Relaxed crystal structures

SrCaGa4 (P6/mmm), relaxed in r2SCAN:
{"group": "P6/mmm", "cell": {"a": 4.275, "c": 9.201}, "sites": [["Sr", "1a", 0, 0, 0], ["Ca", "1b", 0, 0, 0.5], ["Ga", "4h", "1/3", "2/3", 0.2612]]}

SrAu4Zn (P-6m2), relaxed in r2SCAN:
{"group": "P-6m2", "cell": {"a": 5.78, "c": 4.329}, "sites": [["Sr", "1a", 0, 0, 0], ["Zn", "1c", "1/3", "2/3", 0], ["Au", "1e", "2/3", "1/3", 0], ["Au", "3k", 0.4958, 0.5042, 0.5]]}

SrAuAl4 (Cmcm), relaxed in r2SCAN:
{"group": "Cmcm", "cell": {"a": 4.337, "b": 16.07, "c": 6.975}, "sites": [["Sr", "4c", 0, 0.3793, 0.25], ["Au", "4c", 0, 0.7245, 0.25], ["Al", "4a", 0, 0, 0], ["Al", "4c", 0, 0.5682, 0.25], ["Al", "8f", 0, 0.1806, 0.0557]]}

SrHgZn4 (P-6m2), relaxed in r2SCAN:
{"group": "P-6m2", "cell": {"a": 5.63, "c": 4.324}, "sites": [["Sr", "1a", 0, 0, 0], ["Zn", "1c", "1/3", "2/3", 0], ["Hg", "1e", "2/3", "1/3", 0], ["Zn", "3k", 0.4908, 0.5092, 0.5]]}

SrHg4Cd (P-6), relaxed in r2SCAN:
{"group": "P-6", "cell": {"a": 6.234, "c": 4.708}, "sites": [["Sr", "1a", 0, 0, 0], ["Cd", "1c", "1/3", "2/3", 0], ["Hg", "1e", "2/3", "1/3", 0], ["Hg", "3k", 0.3741, -0.0051, 0.5]]}

SrAuHg4 (P-6), relaxed in r2SCAN:
{"group": "P-6", "cell": {"a": 5.871, "c": 5.098}, "sites": [["Sr", "1a", 0, 0, 0], ["Au", "1c", "1/3", "2/3", 0], ["Hg", "1e", "2/3", "1/3", 0], ["Hg", "3k", 0.3594, -0.0125, 0.5]]}

SrTl4Te (Cmcm), relaxed in PBEsol:
{"group": "Cmcm", "cell": {"a": 4.71, "b": 36.227, "c": 4.491}, "sites": [["Sr", "4c", 0, 0.2966, 0.25], ["Te", "4c", 0, 0.2055, 0.25], ["Tl", "4c", 0, 0.1146, 0.25], ["Tl", "4c", 0, 0.3957, 0.25], ["Tl", "4c", 0, 0.5368, 0.25], ["Tl", "4c", 0, 0.9648, 0.25]]}

SrZn4Ge (P-6m2), relaxed in r2SCAN:
{"group": "P-6m2", "cell": {"a": 5.667, "c": 4.103}, "sites": [["Sr", "1a", 0, 0, 0], ["Zn", "1c", "1/3", "2/3", 0], ["Ge", "1e", "2/3", "1/3", 0], ["Zn", "3k", 0.4943, 0.5057, 0.5]]}

SrInSn4 (Cmmm), relaxed in PBEsol:
{"group": "Cmmm", "cell": {"a": 5.307, "b": 14.492, "c": 4.312}, "sites": [["Sr", "2a", 0, 0, 0], ["In", "2c", 0.5, 0, 0.5], ["Sn", "4i", 0, 0.3335, 0], ["Sn", "4j", 0, 0.1806, 0.5]]}

SrInSn4 (Immm), relaxed in r2SCAN:
{"group": "Immm", "cell": {"a": 4.552, "b": 7.172, "c": 10.842}, "sites": [["Sr", "2a", 0, 0, 0], ["In", "2d", 0.5, 0, 0.5], ["Sn", "8l", 0, 0.2063, 0.3338]]}

SrAg4Au (P-6m2), relaxed in PBEsol:
{"group": "P-6m2", "cell": {"a": 5.61, "c": 4.573}, "sites": [["Sr", "1a", 0, 0, 0], ["Ag", "1c", "1/3", "2/3", 0], ["Au", "1e", "2/3", "1/3", 0], ["Ag", "3k", 0.4996, 0.5004, 0.5]]}

SrPtAg4 (P-6m2), relaxed in PBEsol:
{"group": "P-6m2", "cell": {"a": 5.54, "c": 4.537}, "sites": [["Sr", "1a", 0, 0, 0], ["Ag", "1c", "1/3", "2/3", 0], ["Pt", "1e", "2/3", "1/3", 0], ["Ag", "3k", 0.5006, 0.4994, 0.5]]}

SrAg4Au (P-6m2), relaxed in r2SCAN:
{"group": "P-6m2", "cell": {"a": 5.682, "c": 4.618}, "sites": [["Sr", "1a", 0, 0, 0], ["Ag", "1c", "1/3", "2/3", 0], ["Au", "1e", "2/3", "1/3", 0], ["Ag", "3k", 0.4995, 0.5005, 0.5]]}
